Relaxed point defects in SnGe2O6 (P42/mnm)

Each is one defect in a periodic cell, named by the atoms that it adds and removes. Nearby atoms may have rearranged, and its site needn't be the most stable one. Unless it was free, the lattice is the bulk crystal's, which may come from another functional.

One O vacancy (Ge20O59Sn10, charge +2), loosely relaxed in r2SCAN:
89
Lattice="0 4.5332 8.9301 9.0665 -4.5332 0 4.5332 9.0665 0" pbc="T T T"
O 7.634 -1.472 0.01
O 3.095 -1.41 0.022
Sn 0.017 0.024 0.016
O 5.951 1.462 0.005
O 7.622 3.093 0.004
O 12.172 3.073 0.024
Sn 9.074 4.522 0.006
O 5.976 6.03 0.04
O 10.517 5.958 0.018
Ge 2.409 2.41 1.317
Ge 6.779 -2.256 1.496
Ge 11.283 2.2 1.454
Ge 6.804 2.259 1.488
Ge 6.846 6.822 1.515
O 9.96 -1.05 1.591
O 5.426 -0.887 1.572
O 3.519 0.921 1.598
O 8.161 0.877 1.562
O 5.423 3.618 1.581
O 9.972 3.585 1.575
O 3.602 5.397 1.57
O 8.153 5.435 1.582
O 12.773 5.474 1.649
O 5.493 8.267 1.653
O 7.673 -1.342 2.889
O 10.401 1.273 2.859
O 5.873 1.36 2.882
O 3.121 3.128 2.865
O 7.708 3.158 2.882
O 5.881 5.937 2.891
O 10.43 5.864 2.877
O 3.105 7.599 2.882
O 7.751 7.714 2.895
Ge 4.541 0.015 2.978
Ge 9.037 -0.035 2.97
Ge 9.061 4.51 2.969
Ge 4.577 4.572 2.968
Ge 4.337 8.87 2.993
O 3.649 0.829 4.444
O 0.808 3.629 4.442
O 12.82 5.395 4.414
O 5.405 8.301 4.417
O 8.257 0.802 4.472
Sn 11.257 2.185 4.459
Sn 6.809 2.254 4.467
O 5.346 3.693 4.454
O 9.884 3.68 4.454
O 3.682 5.319 4.453
O 8.242 5.349 4.455
Sn 6.839 6.819 4.468
Sn 11.304 6.798 4.461
O 9.879 8.266 4.472
Sn 2.379 2.381 4.564
Ge 9.062 4.525 5.946
Ge 4.552 9.085 5.937
Ge 9.037 -0.037 5.976
O 10.413 1.299 6.047
O 5.869 1.359 6.041
O 7.712 3.164 6.042
Ge 4.585 4.569 5.963
O 5.897 5.918 6.023
O 10.427 5.871 6.035
O 3.184 7.709 5.964
O 7.727 7.719 6.049
O 12.235 7.7 6.031
Ge 9.064 9.067 5.974
O 5.919 10.454 6.029
O 3.223 3.229 6.124
O 9.983 3.602 7.33
O 8.147 5.433 7.349
O 3.649 5.483 7.341
O 5.474 8.183 7.326
O 3.65 9.996 7.325
O 8.145 0.897 7.367
Ge 6.793 2.26 7.443
O 0.907 3.612 7.373
O 5.472 3.645 7.364
Ge 2.284 6.808 7.372
Ge 6.811 6.804 7.442
Ge 11.341 6.795 7.433
O 9.986 8.146 7.361
O 8.152 9.988 7.371
Ge 6.81 11.346 7.477
O 3.155 7.698 8.812
Sn 9.056 4.493 8.914
Sn 4.526 4.553 8.925
O 10.511 5.918 8.903
O 1.487 6.001 8.905
Sn 4.595 9.117 8.905

One O vacancy (Ge20O59Sn10, charge +1, atomic moments summing to 0.7 μB), loosely relaxed in r2SCAN:
89
Lattice="0 4.5332 8.9301 9.0665 -4.5332 0 4.5332 9.0665 0" pbc="T T T"
O 7.632 -1.462 0.005
Sn 0.021 0.019 0.012
O 5.959 1.452 0.002
O 12.169 3.092 0.018
O 5.975 6.019 0.012
O 10.523 5.954 0.016
Ge 2.359 2.357 1.428
Ge 6.79 -2.257 1.496
Ge 11.298 2.221 1.463
Ge 6.804 2.268 1.486
Ge 6.839 6.811 1.495
O 9.956 -0.98 1.594
O 5.439 -0.904 1.569
O 3.572 0.902 1.597
O 8.153 0.897 1.566
O 5.461 3.638 1.572
O 9.977 3.597 1.572
O 3.621 5.443 1.564
O 8.156 5.434 1.575
O 12.771 5.479 1.639
O 5.495 8.248 1.638
O 7.681 -1.341 2.892
O 10.406 1.311 2.869
O 5.882 1.359 2.882
O 3.204 3.204 2.874
O 7.718 3.165 2.884
O 5.884 5.93 2.881
O 10.434 5.864 2.88
O 3.119 7.639 2.89
O 7.748 7.696 2.89
Ge 4.549 -0.002 2.977
Ge 9.037 -0.01 2.976
Ge 9.066 4.515 2.969
Ge 4.568 4.568 2.968
Ge 4.382 8.907 2.993
O 3.686 0.809 4.449
Sn 2.261 2.262 4.428
O 12.806 5.38 4.433
O 5.394 8.278 4.434
O 8.243 0.827 4.473
Sn 11.277 2.203 4.473
Sn 6.8 2.267 4.465
O 0.802 3.681 4.451
O 5.376 3.72 4.456
O 9.893 3.69 4.459
O 8.246 5.348 4.459
O 3.709 5.363 4.457
Sn 6.825 6.801 4.467
Sn 11.317 6.795 4.463
O 9.896 8.246 4.469
Ge 4.541 4.532 5.947
Ge 9.048 -0.02 5.967
O 5.878 1.355 6.04
O 3.175 3.178 6.012
O 7.715 3.169 6.046
Ge 9.066 4.523 5.953
O 5.886 5.897 6.032
O 10.426 5.875 6.038
O 3.181 7.711 6
O 7.721 7.71 6.045
O 12.243 7.701 6.036
Ge 4.544 9.073 5.954
Ge 9.065 9.066 5.961
O 5.891 10.426 6.037
O 10.411 1.327 6.058
O 9.986 3.611 7.345
O 3.626 5.451 7.34
O 5.458 8.162 7.341
O 3.629 9.983 7.343
O 8.148 0.9 7.365
Ge 6.794 2.259 7.441
O 0.91 3.619 7.362
O 5.444 3.621 7.353
O 8.15 5.432 7.352
Ge 2.281 6.806 7.415
Ge 6.804 6.794 7.437
Ge 11.341 6.8 7.435
O 9.986 8.15 7.353
O 8.155 9.983 7.358
Ge 6.809 11.346 7.428
O 3.097 3.111 8.927
Sn 4.529 4.546 8.925
Sn 9.061 4.51 8.924
O 10.507 5.945 8.91
O 1.47 5.994 8.927
O 7.63 7.619 8.925
O 3.132 7.661 8.887
Sn 4.574 9.098 8.919
Sn 9.071 9.057 8.928

One Ge vacancy (Ge19O60Sn10, charge -4), loosely relaxed in r2SCAN:
89
Lattice="0 4.5332 8.9301 9.0665 -4.5332 0 4.5332 9.0665 0" pbc="T T T"
Sn 9.057 0.007 0.007
O 10.483 1.45 0.011
O 12.145 3.094 0.008
Sn 4.533 9.07 0.209
Ge 6.805 -2.268 1.474
Ge 2.282 2.27 1.498
Ge 6.801 2.266 1.486
Ge 11.322 2.27 1.513
O 3.624 5.41 1.549
O 12.574 5.563 1.498
Ge 6.796 6.799 1.455
O 5.563 8.039 1.492
O 5.468 -0.901 1.567
O 9.974 -0.876 1.566
O 3.683 0.907 1.553
O 8.139 0.93 1.576
O 5.461 3.601 1.557
O 9.919 3.631 1.564
O 8.136 5.438 1.568
O 1.424 1.405 2.795
O 12.177 3.123 2.816
O 7.677 -1.288 2.897
O 10.37 1.321 2.919
O 5.895 1.352 2.892
O 3.227 3.211 2.904
O 7.708 3.187 2.892
O 5.924 5.822 2.88
O 10.358 5.94 2.9
O 7.779 7.665 2.886
Ge 4.539 -0.03 2.972
Ge 9.06 -0.011 3.005
Ge 4.54 4.542 2.964
Ge 9.063 4.57 2.978
Sn 2.195 2.189 4.41
Sn 6.735 6.848 4.445
Sn 2.322 6.873 4.425
O 3.73 0.81 4.463
O 8.231 0.832 4.503
Sn 6.809 2.266 4.463
O 0.801 3.692 4.504
O 5.376 3.698 4.463
O 9.873 3.73 4.476
O 3.729 5.376 4.468
O 8.196 5.372 4.471
Sn 11.398 6.759 4.468
O 9.939 8.231 4.469
O 12.726 5.377 4.593
O 5.399 8.224 4.589
Ge 4.521 4.519 5.936
Ge 9.086 9.036 5.945
Ge 4.527 9.064 5.885
Ge 9.077 0.01 6.024
O 5.908 1.343 6.035
O 10.426 1.369 6.012
O 3.164 3.17 5.983
O 7.718 3.183 6.038
Ge 9.054 4.57 5.955
O 7.765 7.668 6.047
O 5.908 5.841 6.053
O 10.374 5.932 6.072
O 3.157 7.693 6.081
O 12.224 7.761 6.083
O 5.889 10.441 6.065
O 5.438 3.609 7.313
O 3.614 5.419 7.349
O 8.162 9.962 7.305
O 8.179 0.934 7.415
Ge 6.818 2.254 7.437
O 9.963 3.632 7.356
O 0.922 3.65 7.411
O 8.144 5.449 7.364
Ge 2.245 6.782 7.434
Ge 6.788 6.804 7.42
O 5.444 8.131 7.362
O 9.989 8.168 7.373
O 3.61 9.98 7.38
Ge 6.798 11.355 7.408
Ge 11.352 6.808 7.457
O 3.19 3.021 8.873
O 7.554 3.189 8.888
Sn 4.556 4.509 8.912
O 1.448 5.986 8.92
O 5.98 5.963 8.919
O 3.105 7.621 8.923
O 7.628 7.623 8.918
Sn 4.547 9.063 8.91
Sn 9.045 9.091 8.917
O 6.052 10.421 8.873
O 10.421 10.574 8.887

One Ge vacancy (Ge19O60Sn10, charge -3, atomic moments summing to 0.8 μB), loosely relaxed in r2SCAN:
89
Lattice="0 4.5332 8.9301 9.0665 -4.5332 0 4.5332 9.0665 0" pbc="T T T"
Sn 9.057 0.006 0.007
O 10.486 1.448 0.005
O 12.15 3.093 0.01
Sn 4.536 9.069 0.184
Ge 6.794 -2.259 1.478
Ge 2.29 2.281 1.488
Ge 6.8 2.266 1.488
Ge 11.316 2.261 1.502
O 12.583 5.545 1.528
Ge 6.806 6.794 1.461
O 5.55 8.052 1.519
O 5.462 -0.899 1.566
O 9.979 -0.879 1.572
O 3.668 0.908 1.56
O 8.143 0.927 1.578
O 5.456 3.604 1.56
O 9.936 3.629 1.572
O 3.62 5.417 1.559
O 8.141 5.435 1.566
O 1.4 1.392 2.779
O 3.136 7.676 2.806
O 7.683 -1.299 2.892
O 10.381 1.331 2.915
O 5.892 1.352 2.892
O 3.218 3.203 2.902
O 7.71 3.184 2.891
O 5.918 5.831 2.877
O 10.365 5.934 2.896
O 7.769 7.669 2.884
Ge 4.541 -0.027 2.973
Ge 9.059 -0.005 3.001
Ge 4.542 4.535 2.967
Ge 9.059 4.566 2.978
Sn 2.197 2.193 4.411
Sn 6.74 6.841 4.449
Sn 2.316 6.864 4.429
O 3.72 0.81 4.458
O 8.234 0.83 4.499
Sn 6.808 2.266 4.464
O 0.805 3.691 4.493
O 5.372 3.7 4.463
O 9.882 3.731 4.47
O 3.727 5.379 4.461
O 8.2 5.368 4.47
Sn 11.39 6.762 4.468
O 9.933 8.233 4.468
O 12.738 5.377 4.58
O 5.399 8.233 4.576
Ge 4.521 4.519 5.939
Ge 9.083 9.04 5.946
Ge 4.529 9.064 5.895
Ge 9.076 0.008 6.017
O 5.905 1.343 6.036
O 10.424 1.367 6.012
O 3.162 3.171 5.985
O 7.72 3.179 6.039
Ge 9.055 4.566 5.956
O 7.757 7.673 6.046
O 5.901 5.847 6.054
O 10.379 5.926 6.068
O 3.162 7.695 6.073
O 12.23 7.754 6.075
O 5.887 10.441 6.062
O 5.437 3.608 7.32
O 3.609 5.421 7.348
O 8.161 9.965 7.313
O 8.177 0.928 7.414
Ge 6.815 2.253 7.437
O 0.922 3.649 7.409
O 9.966 3.631 7.356
O 8.143 5.446 7.364
Ge 2.246 6.784 7.43
Ge 6.789 6.804 7.423
O 5.447 8.138 7.363
O 9.989 8.165 7.371
O 3.612 9.98 7.378
Ge 6.801 11.356 7.411
Ge 11.351 6.807 7.451
O 3.176 3.035 8.884
O 7.569 3.169 8.898
Sn 4.552 4.516 8.913
O 1.444 5.988 8.923
O 5.977 5.966 8.922
O 3.105 7.624 8.918
O 7.629 7.621 8.922
Sn 4.548 9.066 8.913
Sn 9.049 9.084 8.918
O 6.036 10.442 8.885
O 10.44 10.557 8.898

One Sn vacancy (Ge20O60Sn9, charge -4), loosely relaxed in r2SCAN:
89
Lattice="0 4.5332 8.9301 9.0665 -4.5332 0 4.5332 9.0665 0" pbc="T T T"
O 7.584 -1.382 0.006
Sn 9.068 -0.027 0.017
O 10.471 1.41 0.002
O 12.153 3.083 0.001
O 10.453 6.031 0.004
Ge 2.226 2.211 1.432
Ge 11.368 2.318 1.44
Ge 6.864 -2.318 1.497
Ge 6.803 2.267 1.49
Ge 6.731 6.859 1.473
O 5.479 -0.911 1.589
O 9.97 -0.902 1.61
O 3.656 0.894 1.569
O 8.151 0.928 1.589
O 5.451 3.606 1.556
O 9.945 3.645 1.577
O 3.63 5.43 1.582
O 8.123 5.454 1.586
O 12.649 5.486 1.577
O 5.472 8.112 1.571
Ge 4.525 9.062 2.76
O 7.694 -1.3 2.926
O 1.37 1.345 2.868
O 5.892 1.361 2.897
O 10.423 1.375 2.878
O 3.186 3.155 2.862
O 7.707 3.19 2.894
O 5.903 5.83 2.9
O 10.375 5.925 2.921
O 3.157 7.705 2.88
O 7.756 7.687 2.901
Ge 4.547 -0.018 2.97
Ge 9.075 0.016 3.023
Ge 4.53 4.509 2.959
Ge 9.055 4.564 2.972
O 3.694 0.82 4.444
Sn 2.24 2.273 4.439
O 5.37 3.689 4.45
O 12.768 5.346 4.428
Sn 6.772 6.815 4.446
O 5.331 8.219 4.421
O 8.268 0.849 4.503
Sn 6.827 2.253 4.477
Sn 11.333 2.267 4.462
O 0.831 3.721 4.494
O 9.892 3.724 4.465
O 3.708 5.344 4.458
O 8.229 5.379 4.473
Sn 11.359 6.795 4.484
O 9.906 8.249 4.479
Ge 4.524 9.051 5.9
O 5.843 1.381 6.022
O 10.441 1.362 6.043
O 3.224 3.144 6.002
O 7.696 3.239 6.023
Ge 4.544 4.504 5.952
Ge 9.07 4.56 5.964
O 5.893 5.878 6.029
O 3.176 7.693 6.046
O 7.707 7.708 6.026
Ge 9.052 9.086 5.953
O 5.905 10.368 5.997
O 10.413 5.913 6.06
O 12.229 7.723 6.055
Ge 9.073 0.007 6.163
O 0.949 3.582 7.345
O 5.476 3.614 7.338
O 9.969 3.638 7.341
O 3.654 5.423 7.346
O 5.448 8.139 7.335
O 3.629 9.97 7.312
O 8.12 9.98 7.334
O 8.126 0.956 7.352
Ge 6.868 2.21 7.45
O 8.149 5.463 7.367
Ge 6.797 6.802 7.433
O 9.943 8.174 7.354
Ge 6.734 11.387 7.426
Ge 2.231 6.75 7.483
Ge 11.372 6.858 7.491
O 3.145 3.038 8.919
Sn 4.549 4.487 8.925
O 1.447 5.984 8.922
O 5.976 5.964 8.927
O 7.623 7.637 8.926
O 3.128 7.658 8.921
Sn 4.531 9.096 8.905
Sn 9.05 9.115 8.928
O 6.015 10.451 8.917

One Sn vacancy (Ge20O60Sn9, charge -3, atomic moments summing to 0.8 μB), loosely relaxed in r2SCAN:
89
Lattice="0 4.5332 8.9301 9.0665 -4.5332 0 4.5332 9.0665 0" pbc="T T T"
O 7.592 -1.391 0.005
Sn 9.067 -0.017 0.015
O 10.478 1.42 0.002
O 12.169 3.098 0.002
O 10.461 6.024 0.003
Ge 2.228 2.217 1.436
Ge 11.366 2.313 1.444
Ge 6.851 -2.308 1.495
Ge 6.802 2.267 1.49
Ge 6.745 6.844 1.474
O 5.473 -0.91 1.588
O 9.974 -0.902 1.602
O 3.648 0.898 1.566
O 8.151 0.925 1.589
O 5.45 3.609 1.559
O 9.954 3.642 1.574
O 3.625 5.43 1.576
O 8.128 5.452 1.585
O 12.659 5.483 1.569
O 5.474 8.125 1.563
Ge 4.524 9.063 2.791
O 7.703 -1.314 2.917
O 1.361 1.343 2.865
O 5.89 1.362 2.895
O 10.424 1.375 2.878
O 3.181 3.155 2.864
O 7.71 3.188 2.893
O 5.893 5.845 2.894
O 10.386 5.916 2.914
O 3.168 7.708 2.875
O 7.741 7.697 2.895
Ge 4.545 -0.012 2.969
Ge 9.077 0.015 3.017
Ge 4.526 4.51 2.959
Ge 9.058 4.558 2.972
O 3.695 0.821 4.447
Sn 2.244 2.272 4.442
O 12.767 5.349 4.432
Sn 6.776 6.812 4.448
O 5.337 8.226 4.424
O 8.262 0.842 4.499
Sn 6.823 2.256 4.475
Sn 11.333 2.267 4.462
O 0.832 3.719 4.491
O 5.368 3.693 4.451
O 9.895 3.723 4.465
O 3.705 5.345 4.458
O 8.231 5.375 4.472
Sn 11.355 6.797 4.481
O 9.904 8.247 4.476
Ge 4.522 9.052 5.906
O 5.857 1.372 6.028
O 10.431 1.36 6.048
O 3.213 3.152 6.009
O 7.706 3.223 6.029
Ge 4.542 4.51 5.951
Ge 9.073 4.558 5.964
O 5.89 5.88 6.03
O 3.174 7.693 6.045
O 7.709 7.707 6.028
Ge 9.054 9.08 5.954
O 5.896 10.382 6.006
Ge 9.075 0.005 6.133
O 10.418 5.913 6.06
O 12.238 7.725 6.058
O 5.471 3.616 7.338
O 9.974 3.638 7.347
O 3.646 5.426 7.348
O 5.448 8.143 7.334
O 3.625 9.97 7.321
O 8.126 9.979 7.335
O 8.125 0.943 7.359
Ge 6.854 2.224 7.449
O 0.94 3.585 7.354
O 8.149 5.46 7.364
Ge 6.797 6.802 7.433
O 9.951 8.171 7.357
Ge 6.747 11.376 7.428
Ge 2.233 6.755 7.479
Ge 11.371 6.851 7.488
O 3.138 3.044 8.92
Sn 4.548 4.493 8.925
O 1.43 5.97 8.921
O 5.976 5.966 8.926
O 3.121 7.648 8.921
O 7.624 7.636 8.927
Sn 4.532 9.085 8.908
Sn 9.05 9.109 8.928
O 6.007 10.459 8.918

One interstitial O atom (Ge20O61Sn10, charge -2), loosely relaxed in r2SCAN:
91
Lattice="0 4.5332 8.9301 9.0665 -4.5332 0 4.5332 9.0665 0" pbc="T T T"
O 7.503 -1.367 0.012
Sn 0.17 0.153 0.015
O 5.942 1.404 0.009
O 10.525 1.42 0.011
O 3.077 3.03 0.01
O 7.61 3.078 0.017
O 12.209 3.121 0.001
Sn 4.527 4.468 0.019
Sn 9.041 4.526 0.013
O 5.948 5.924 0.003
O 10.483 5.954 0.019
O 7.728 7.418 0.002
Sn 4.311 0.07 0.069
O 2.198 0.589 0.44
Ge 6.761 -2.251 1.488
O 8.221 0.873 1.524
Ge 2.288 2.124 1.487
Ge 6.827 2.182 1.498
Ge 11.366 2.276 1.467
Ge 6.765 6.773 1.5
O 5.394 -0.928 1.584
O 5.458 3.576 1.61
O 9.991 3.621 1.566
O 3.635 5.424 1.587
O 8.143 5.418 1.609
O 12.697 5.456 1.594
O 5.301 7.99 1.617
O 10.04 -0.924 1.676
O 3.956 1.152 1.785
O 7.701 -1.338 2.883
O 1.373 1.28 2.927
O 10.425 1.374 2.891
O 3.147 3.201 2.926
O 7.75 3.155 2.892
O 5.904 5.836 2.92
O 10.425 5.887 2.897
O 3.14 7.718 2.91
O 7.674 7.754 2.875
Ge 4.608 0.001 3.019
Ge 9.088 0.013 2.972
O 6.065 1.27 2.965
Ge 4.525 4.495 2.994
Ge 9.082 4.514 2.968
Ge 4.514 9.025 2.976
O 8.23 5.369 4.446
O 3.717 0.807 4.504
O 8.264 0.826 4.482
Sn 2.27 2.257 4.472
Sn 6.856 2.295 4.504
Sn 11.324 2.254 4.471
O 0.821 3.691 4.485
O 5.363 3.68 4.49
O 9.897 3.73 4.465
O 3.708 5.344 4.477
O 12.771 5.338 4.472
Sn 6.799 6.812 4.467
Sn 11.374 6.805 4.459
O 5.345 8.213 4.481
O 9.911 8.227 4.492
Ge 9.074 4.63 5.942
Ge 9.048 -0.015 5.979
O 5.863 1.384 6.048
O 10.372 1.374 6.034
Ge 4.536 4.523 5.986
O 5.917 5.856 6.04
O 10.384 6.024 6.012
O 3.211 7.673 6.02
O 12.286 7.675 6.045
Ge 4.524 9.037 5.972
Ge 9.073 9.048 5.979
O 5.872 10.402 6.045
O 3.172 3.153 6.058
O 7.743 3.191 6.095
O 7.73 7.671 6.057
O 10.182 3.902 7.182
O 8.053 0.824 7.345
O 3.604 5.485 7.295
O 8.126 9.924 7.346
O 0.933 3.622 7.364
O 5.385 3.641 7.407
O 8.177 5.426 7.401
Ge 2.179 6.84 7.432
O 5.453 8.124 7.36
O 9.997 8.175 7.378
O 3.614 9.942 7.365
Ge 6.787 11.294 7.448
Ge 6.753 2.275 7.467
Ge 6.808 6.734 7.468
Ge 11.356 6.815 7.469
O 9.83 2.149 8.635
Sn 9.182 4.325 8.908

One interstitial O atom (Ge20O61Sn10, charge -1, atomic moments summing to 0.9 μB), loosely relaxed in r2SCAN:
91
Lattice="0 4.5332 8.9301 9.0665 -4.5332 0 4.5332 9.0665 0" pbc="T T T"
O 3.138 -1.53 0.03
Sn 4.434 0.045 0.049
Sn 0.062 0.057 0.009
O 5.967 1.421 0.014
O 10.518 1.436 0.008
O 3.058 3.03 0.015
O 7.619 3.089 0.02
O 12.191 3.097 0.001
Sn 4.52 4.482 0.021
Sn 9.059 4.527 0.014
O 5.963 5.933 0.013
O 10.501 5.961 0.017
O 2.027 0.727 0.486
Ge 6.792 -2.262 1.488
O 8.203 0.882 1.546
Ge 6.823 2.218 1.507
Ge 11.356 2.268 1.479
Ge 6.775 6.773 1.514
O 10.013 -0.955 1.616
O 5.441 -0.933 1.585
Ge 2.311 2.197 1.558
O 5.443 3.579 1.605
O 9.99 3.617 1.573
O 3.631 5.423 1.593
O 8.157 5.436 1.598
O 12.712 5.453 1.595
O 5.317 7.993 1.628
O 3.883 1.048 1.734
O 7.718 -1.352 2.885
O 6.017 1.299 2.947
O 10.427 1.347 2.878
O 3.165 3.192 2.939
O 7.74 3.171 2.892
O 5.916 5.835 2.925
O 10.435 5.883 2.894
O 3.144 7.719 2.902
O 7.692 7.74 2.887
Ge 4.609 -0.019 3.02
Ge 9.085 -0.009 2.973
O 1.376 1.303 2.961
Ge 4.542 4.512 2.999
Ge 9.083 4.526 2.97
Ge 4.534 9.034 2.986
O 3.725 0.809 4.498
O 8.254 0.815 4.468
Sn 2.279 2.251 4.505
Sn 6.846 2.284 4.492
Sn 11.323 2.253 4.453
O 0.831 3.687 4.476
O 5.367 3.687 4.491
O 9.895 3.723 4.463
O 3.713 5.35 4.479
O 12.775 5.335 4.476
O 8.237 5.373 4.454
Sn 6.805 6.812 4.477
Sn 11.37 6.795 4.46
O 5.352 8.215 4.49
O 9.918 8.225 4.496
Ge 9.067 4.606 5.942
Ge 9.055 -0.012 5.964
O 5.855 1.392 6.041
O 10.391 1.361 6.001
Ge 4.541 4.527 5.982
O 5.905 5.872 6.049
O 10.396 5.981 6.018
O 3.201 7.683 6.018
O 12.294 7.66 6.04
Ge 4.53 9.049 5.975
Ge 9.075 9.064 5.98
O 3.181 3.164 6.073
O 7.742 3.181 6.08
O 7.72 7.701 6.062
O 5.88 10.406 6.071
O 10.112 3.845 7.234
O 8.021 0.794 7.32
O 3.6 5.462 7.336
O 0.936 3.633 7.366
O 5.419 3.638 7.398
O 8.161 5.448 7.38
Ge 2.224 6.831 7.395
Ge 11.348 6.808 7.449
O 5.44 8.126 7.368
O 9.997 8.172 7.37
O 3.607 9.94 7.37
O 8.145 9.958 7.367
Ge 6.776 2.259 7.453
Ge 6.807 6.769 7.463
Ge 6.794 11.314 7.468
O 9.858 1.982 8.499
O 7.583 3.121 8.928
Sn 9.136 4.438 8.912

One interstitial Ge atom (Ge21O60Sn10, charge +4), loosely relaxed in r2SCAN:
91
Lattice="0 4.5332 8.9301 9.0665 -4.5332 0 4.5332 9.0665 0" pbc="T T T"
O 7.758 -1.551 0.05
O 1.295 1.424 0.014
O 3.217 3.055 0.036
O 5.783 1.536 0.084
Ge 9.638 -2.445 1.525
Ge 6.704 -2.286 1.465
Ge 6.89 2.261 1.474
Ge 11.256 2.257 1.494
Ge 4.016 2.38 1.525
O 5.356 3.643 1.532
O 12.774 5.417 1.525
Ge 6.831 6.769 1.483
O 5.527 -0.886 1.597
O 10.001 -0.743 1.57
O 3.562 0.694 1.578
O 8.043 0.846 1.586
O 9.963 3.631 1.562
O 8.123 5.391 1.563
O 3.561 5.455 1.601
O 5.462 8.111 1.586
O 7.89 -1.519 2.803
O 5.666 1.5 2.793
O 10.344 1.408 2.905
O 7.687 3.148 2.877
O 3.29 3.203 2.935
O 5.884 5.903 2.877
O 10.424 5.873 2.861
O 7.748 7.618 2.896
O 3.133 7.665 2.882
Ge 4.53 -0.146 3.02
Ge 9.028 0.1 3.011
O 1.24 1.277 2.95
Ge 9.051 4.515 2.967
Ge 4.519 8.842 3.048
Ge 4.504 4.716 3.06
O 3.678 0.767 4.426
O 8.12 0.793 4.444
Sn 2.264 2.259 4.444
O 0.844 3.745 4.42
Sn 6.72 2.302 4.465
Sn 11.275 2.281 4.518
O 9.896 3.727 4.452
O 5.396 3.828 4.474
O 12.719 5.224 4.455
O 8.199 5.29 4.454
O 3.637 5.39 4.517
Sn 6.823 6.74 4.498
Sn 11.369 6.73 4.453
O 5.368 8.146 4.501
O 9.974 8.236 4.452
Ge 9.039 -0.013 5.922
Ge 9.052 4.502 5.948
Ge 9.059 9.05 5.941
O 5.85 1.359 6.024
O 3.236 3.128 6.011
O 7.768 3.095 6.035
Ge 4.51 4.547 5.981
O 10.342 5.904 6.021
O 7.718 7.693 6.042
O 12.253 7.674 6.004
Ge 4.524 9.026 5.952
O 5.871 10.4 5.994
O 10.354 1.365 6.076
O 5.797 5.944 6.077
O 3.178 7.664 6.099
O 0.968 3.571 7.258
O 5.543 3.622 7.324
O 8.024 5.415 7.315
O 9.987 8.178 7.339
O 8.129 9.933 7.338
O 3.538 9.996 7.272
O 8.118 0.793 7.363
Ge 6.857 2.193 7.411
O 9.994 3.649 7.399
O 3.558 5.37 7.417
Ge 11.262 6.809 7.392
Ge 6.717 6.852 7.428
O 5.444 8.238 7.388
Ge 6.831 11.283 7.384
Ge 2.249 6.779 7.483
Sn 4.57 13.364 8.838
O 3.122 3.019 8.914
Sn 4.581 4.377 8.882
Sn 8.985 4.64 8.867
O 10.445 5.999 8.919
O 12.137 7.545 8.924
O 7.639 7.565 8.911
Sn 9.055 9.056 8.908
Sn 4.448 9.268 8.858
O 10.476 10.531 8.908
O 5.951 10.554 8.917

One interstitial Ge atom (Ge21O60Sn10, charge +2), loosely relaxed in r2SCAN:
91
Lattice="0 4.5332 8.9301 9.0665 -4.5332 0 4.5332 9.0665 0" pbc="T T T"
O 7.814 -1.587 0.169
O 1.269 1.548 0.186
Ge 6.433 -2.326 1.484
Ge 9.072 -2.286 1.502
O 10.048 -0.777 1.55
Ge 11.34 2.25 1.483
Ge 2.645 2.289 1.481
Ge 6.736 2.268 1.489
Ge 6.884 6.761 1.494
O 5.463 -0.841 1.569
O 3.616 0.803 1.569
O 8.068 0.883 1.599
O 5.447 3.642 1.56
O 10.044 3.643 1.571
O 12.638 5.266 1.56
O 3.572 5.388 1.577
O 8.173 5.387 1.557
O 5.554 8.146 1.608
O 7.857 -1.513 2.766
O 1.224 1.48 2.776
O 5.817 1.38 2.891
O 10.395 1.419 2.891
O 7.723 3.115 2.871
O 3.275 3.158 2.934
O 5.891 5.911 2.878
O 10.342 5.87 2.94
O 3.228 7.614 2.89
O 7.796 7.644 2.899
Ge 4.538 -0.02 3.014
Ge 9.061 0.182 3.027
Ge 9.035 4.447 2.977
Ge 4.579 4.58 2.983
Ge 4.561 8.855 3.033
O 3.647 0.777 4.449
O 0.848 3.763 4.43
O 12.79 5.297 4.431
O 9.974 8.247 4.446
O 8.154 0.797 4.486
Sn 2.256 2.289 4.479
Sn 6.756 2.277 4.465
O 9.931 3.689 4.451
O 5.422 3.773 4.465
O 3.675 5.323 4.463
O 8.194 5.253 4.461
Sn 6.849 6.748 4.476
Sn 11.365 6.747 4.476
Sn 2.283 6.78 4.488
O 5.452 8.231 4.495
Ge 9.075 4.48 5.933
Ge 9.074 9.035 5.942
Ge 9.065 0 5.952
O 5.863 1.338 6.032
O 3.275 3.117 6.03
O 7.782 3.082 6.043
Ge 4.543 4.533 5.951
O 5.81 5.941 6.04
O 10.397 5.866 6.032
O 3.207 7.71 6.035
O 7.759 7.668 6.034
O 12.303 7.664 6.024
Ge 4.557 9.064 5.963
O 5.875 10.435 6.028
O 10.36 1.399 6.051
O 1.04 3.62 7.275
O 8.049 5.405 7.268
O 10.03 8.145 7.332
O 3.599 9.955 7.342
O 8.168 0.824 7.414
Ge 6.839 2.184 7.399
O 5.553 3.634 7.355
O 9.972 3.657 7.406
O 3.526 5.406 7.36
Ge 6.754 6.817 7.415
Ge 11.336 6.775 7.409
Ge 2.246 6.85 7.405
O 5.492 8.207 7.361
O 8.137 9.9 7.35
Ge 6.879 11.286 7.42
O 3.167 3.044 8.923
Sn 4.542 4.518 8.866
Sn 8.978 4.731 8.866
O 5.925 5.988 8.92
O 10.477 6.02 8.923
O 7.66 7.529 8.923
O 12.203 7.537 8.921
O 3.185 7.589 8.87
Sn 9.059 8.974 8.905
Sn 4.563 9.125 8.916
O 10.434 10.508 8.873
O 5.96 10.572 8.929
Sn 4.638 13.357 8.874
